Relaxed structures: Fm-3m Al(110) on P4/nmm LaCuOSe(102)

9 cells of Al(110) on 2 of LaCuOSe(102), with [1-1-4] along [010]; the film is strained by −0.2% and −4.2% in the plane and +2.7% along its normal. The learned potential PET-MAD placed the film on the substrate, for up to three pairs of terminations. DFT then relaxed up to 6 Å on each side of the interface, with the rest of the substrate held and the rest of the film rigid, and the same atoms of each slab alone.

The interface (Al81Cu28La28O28Se28), relaxed in r2SCAN+rVV10:
193
Lattice="8.0851 0 0 0 11.9122 0 0 0 46.08" pbc="T T F"
O 0 1.399 6.741
O 4.043 1.399 6.741
Se -0.001 9.895 7.099
Se 4.042 9.895 7.099
Cu 0.002 7.51 7.259
Cu 4.044 7.51 7.259
La 4.041 3.62 7.418
La 8.084 3.62 7.418
La 2.017 0.488 7.49
La 6.059 0.488 7.49
Se 2.021 6.237 7.496
Se 6.064 6.237 7.496
O 2.021 2.746 8.185
O 6.063 2.746 8.185
Cu 2.023 8.868 8.184
Cu 6.065 8.868 8.184
Cu 0.005 10.063 9.564
Cu 4.048 10.063 9.564
O -0.001 4.103 9.668
O 4.042 4.103 9.668
Se 0.002 0.611 10.123
Se 4.044 0.611 10.123
La 4.042 6.408 10.291
La 8.084 6.408 10.291
La 2.019 3.207 10.538
La 6.062 3.207 10.538
Se 2.024 8.999 10.649
Se 6.066 8.999 10.649
O 2.022 5.494 11.121
O 6.064 5.494 11.121
Cu 2.024 11.438 11.102
Cu 6.067 11.438 11.102
Cu 0 0.937 12.599
Cu 4.043 0.937 12.599
O 0 6.893 12.599
O 4.043 6.893 12.599
Se 0 3.389 13.085
Se 4.043 3.389 13.085
La 0 9.172 13.244
La 4.043 9.172 13.244
La 2.021 5.986 13.437
La 6.064 5.986 13.437
Se 2.021 11.77 13.597
Se 6.064 11.77 13.597
Cu 2.021 2.309 14.083
Cu 6.064 2.309 14.083
O 2.021 8.265 14.083
O 6.064 8.265 14.083
Cu 0 3.681 15.568
Cu 4.043 3.681 15.568
O 0 9.637 15.568
O 4.043 9.637 15.568
Se 0 6.133 16.054
Se 4.043 6.133 16.054
La 0 0.004 16.213
La 4.043 0.004 16.213
La 2.021 8.729 16.406
La 6.064 8.729 16.406
Se 2.021 2.601 16.566
Se 6.064 2.601 16.566
Cu 2.021 5.053 17.052
Cu 6.064 5.053 17.052
O 2.021 11.009 17.052
O 6.064 11.009 17.052
O 0 0.469 18.536
O 4.043 0.469 18.536
Cu 0 6.425 18.536
Cu 4.043 6.425 18.536
Se 0 8.876 19.023
Se 4.043 8.876 19.023
La 0 2.748 19.182
La 4.043 2.748 19.182
La 2.021 11.473 19.375
La 6.064 11.473 19.375
Se 2.021 5.345 19.534
Se 6.064 5.345 19.534
O 2.021 1.84 20.021
O 6.064 1.84 20.021
Cu 2.021 7.797 20.021
Cu 6.064 7.797 20.021
O 0.017 3.231 21.501
O 4.047 3.23 21.502
Cu 4.013 9.164 21.486
Cu 8.045 9.198 21.5
Se 4.063 11.616 21.913
Se 8.07 11.625 22.008
La 0.014 5.499 22.121
La 4.034 5.501 22.122
La 2.041 2.306 22.373
La 6.078 2.312 22.365
Se 1.981 8.076 22.499
Se 6.036 8.067 22.497
Cu 2.045 10.515 22.769
O 6.076 4.64 22.947
Cu 6.048 10.518 22.911
O 2.028 4.625 22.99
Cu 4.025 0.031 24.383
O 0.011 6.072 24.493
O 3.982 6.063 24.47
Cu 7.968 0.098 24.61
Se 4.168 2.405 24.918
Se 0.12 2.515 24.907
La 3.962 8.36 24.997
La 7.949 8.304 25.069
La 6.068 5.024 25.248
La 2.043 5.057 25.297
Se 1.973 10.906 25.267
Se 5.984 10.793 25.378
O 1.956 7.679 26.031
O 5.889 7.327 26.082
Cu 0.976 1.157 26.839
Cu 5.387 2.462 27.032
Al 7.682 3.133 27.768
Al 5.367 7.121 27.817
Al 1.697 8.154 27.769
Al 2.382 11.004 27.802
Al 6.816 0.481 27.871
Al 3.204 1.773 27.89
Al 4.256 4.458 28.049
Al 5.997 9.832 27.986
Al 0.469 5.697 28.126
Al 3.775 9.015 29.183
Al 0.208 10.347 29.234
Al 0.983 1.111 29.314
Al 1.925 3.748 29.308
Al 4.57 11.702 29.313
Al 5.513 2.431 29.443
Al 2.896 6.402 29.364
Al 7.419 7.821 29.352
Al 6.401 5.129 29.484
Al 6.878 0.43 30.774
Al 3.233 1.762 30.775
Al 7.769 3.096 30.792
Al 4.154 4.427 30.843
Al 5.093 7.131 30.828
Al 1.527 8.412 30.803
Al 5.97 9.739 30.822
Al 2.372 11.022 30.787
Al 0.603 5.747 30.855
Al 1.015 1.107 32.25
Al 4.612 11.702 32.249
Al 5.52 2.438 32.265
Al 1.922 3.761 32.262
Al 6.426 5.098 32.276
Al 2.843 6.427 32.264
Al 7.34 7.75 32.264
Al 3.729 9.073 32.273
Al 0.142 10.39 32.26
Al 6.872 0.461 33.715
Al 3.278 1.784 33.715
Al 7.77 3.108 33.715
Al 4.177 4.431 33.715
Al 0.583 5.755 33.715
Al 5.075 7.079 33.715
Al 1.482 8.402 33.715
Al 5.973 9.726 33.715
Al 2.38 11.049 33.715
Al 1.032 1.122 35.178
Al 5.523 2.446 35.178
Al 1.93 3.769 35.178
Al 6.422 5.093 35.178
Al 2.828 6.416 35.178
Al 7.32 7.74 35.178
Al 3.727 9.063 35.178
Al 0.133 10.387 35.178
Al 4.625 11.711 35.178
Al 6.875 0.458 36.597
Al 3.281 1.782 36.597
Al 7.773 3.105 36.597
Al 4.179 4.429 36.597
Al 0.586 5.752 36.597
Al 5.078 7.076 36.597
Al 1.484 8.399 36.597
Al 5.976 9.723 36.597
Al 2.383 11.046 36.597
Al 1.035 1.116 38.071
Al 5.526 2.44 38.071
Al 1.933 3.763 38.071
Al 6.425 5.087 38.071
Al 2.831 6.41 38.071
Al 7.323 7.734 38.071
Al 3.73 9.058 38.071
Al 0.136 10.381 38.071
Al 4.628 11.705 38.071
Al 6.873 0.454 39.461
Al 3.28 1.778 39.461
Al 7.772 3.101 39.461
Al 4.178 4.425 39.461
Al 0.585 5.748 39.461
Al 5.077 7.072 39.461
Al 1.483 8.396 39.461
Al 5.975 9.719 39.461
Al 2.382 11.043 39.461

The strained slab of Fm-3m Al(110) alone (Al81), relaxed in r2SCAN+rVV10:
81
Lattice="8.0851 0 0 0 11.9122 0 0 0 25.6" pbc="T T F"
Al 6.913 0.443 7.056
Al 3.32 1.766 7.056
Al 7.812 3.09 7.056
Al 4.218 4.413 7.056
Al 0.625 5.737 7.056
Al 5.117 7.061 7.056
Al 1.523 8.384 7.056
Al 6.015 9.708 7.056
Al 2.422 11.031 7.056
Al 1.074 1.105 8.449
Al 5.566 2.429 8.449
Al 1.973 3.752 8.449
Al 6.465 5.076 8.449
Al 2.871 6.399 8.449
Al 7.363 7.723 8.449
Al 3.769 9.046 8.449
Al 0.176 10.37 8.449
Al 4.668 11.694 8.449
Al 6.914 0.447 9.922
Al 3.321 1.77 9.922
Al 7.812 3.094 9.922
Al 4.219 4.417 9.922
Al 0.625 5.741 9.922
Al 5.117 7.064 9.922
Al 1.524 8.388 9.922
Al 6.016 9.712 9.922
Al 2.422 11.035 9.922
Al 1.074 1.11 11.344
Al 5.565 2.433 11.344
Al 1.972 3.757 11.344
Al 6.464 5.08 11.344
Al 2.87 6.404 11.344
Al 7.362 7.728 11.344
Al 3.769 9.051 11.344
Al 0.175 10.375 11.344
Al 4.667 11.698 11.344
Al 6.913 0.448 12.798
Al 3.319 1.772 12.798
Al 7.811 3.095 12.798
Al 4.218 4.419 12.798
Al 0.624 5.743 12.798
Al 5.116 7.066 12.798
Al 1.523 8.39 12.798
Al 6.015 9.713 12.798
Al 2.421 11.037 12.798
Al 1.073 1.11 14.261
Al 5.564 2.433 14.261
Al 1.971 3.757 14.261
Al 6.463 5.08 14.261
Al 2.869 6.404 14.261
Al 7.361 7.728 14.261
Al 3.768 9.051 14.261
Al 0.174 10.375 14.261
Al 4.666 11.698 14.261
Al 6.916 0.446 15.68
Al 3.322 1.769 15.68
Al 7.814 3.093 15.68
Al 4.221 4.416 15.68
Al 0.627 5.74 15.68
Al 5.119 7.064 15.68
Al 1.526 8.387 15.68
Al 6.017 9.711 15.68
Al 2.424 11.034 15.68
Al 1.076 1.104 17.154
Al 5.567 2.427 17.154
Al 1.974 3.751 17.154
Al 6.466 5.075 17.154
Al 2.872 6.398 17.154
Al 7.364 7.722 17.154
Al 3.771 9.045 17.154
Al 0.177 10.369 17.154
Al 4.669 11.693 17.154
Al 6.914 0.442 18.544
Al 3.321 1.765 18.544
Al 7.813 3.089 18.544
Al 4.219 4.412 18.544
Al 0.626 5.736 18.544
Al 5.118 7.06 18.544
Al 1.524 8.383 18.544
Al 6.016 9.707 18.544
Al 2.423 11.03 18.544
